Relaxed point defects in SnTe (Fm-3m)

Each is one defect in a periodic cell, named by the atoms that it adds and removes. Nearby atoms may have rearranged, and its site needn't be the most stable one. Unless it was free, the lattice is the bulk crystal's, which may come from another functional.

One interstitial H atom (HSn16Te16), relaxed in r2SCAN with the lattice free:
33
Lattice="6.3703 6.2516 -6.4196 6.2529 6.3702 6.4184 6.4174 -6.4175 6.301" pbc="T T T"
Te 6.439 6.209 -3.341
Sn 6.326 3.124 -3.125
Sn 9.525 6.322 -3.125
Sn 12.733 -0.085 -0.065
Te 6.451 3.11 -0.096
Sn 9.564 3.084 -0.063
Te 9.539 6.197 -0.096
Te 3.315 -0.011 0.023
Te 12.66 9.333 0.022
Sn 6.353 0.074 0.053
Sn 12.574 6.295 0.053
Te 9.795 2.854 2.87
Sn 6.404 -3.098 3.131
Sn 9.535 -0.192 3.119
Te 6.471 -0.024 3.079
Sn 12.841 3.113 3.119
Te 3.26 3.189 3.147
Te 12.673 6.178 3.078
Sn 15.747 6.244 3.131
Te 9.46 9.388 3.147
Sn 6.634 3.502 3.467
Sn 9.147 6.015 3.467
H 7.99 4.659 4.345
Te 6.478 -3.278 6.198
Te 9.559 -0.077 6.19
Te 12.726 3.09 6.19
Te 15.927 6.171 6.197
Sn 12.592 0.056 6.305
Sn 9.583 -3.168 6.41
Sn 15.817 3.065 6.409
Sn 9.398 3.251 6.463
Te 12.548 0.1 9.286
Te 9.496 3.154 9.438
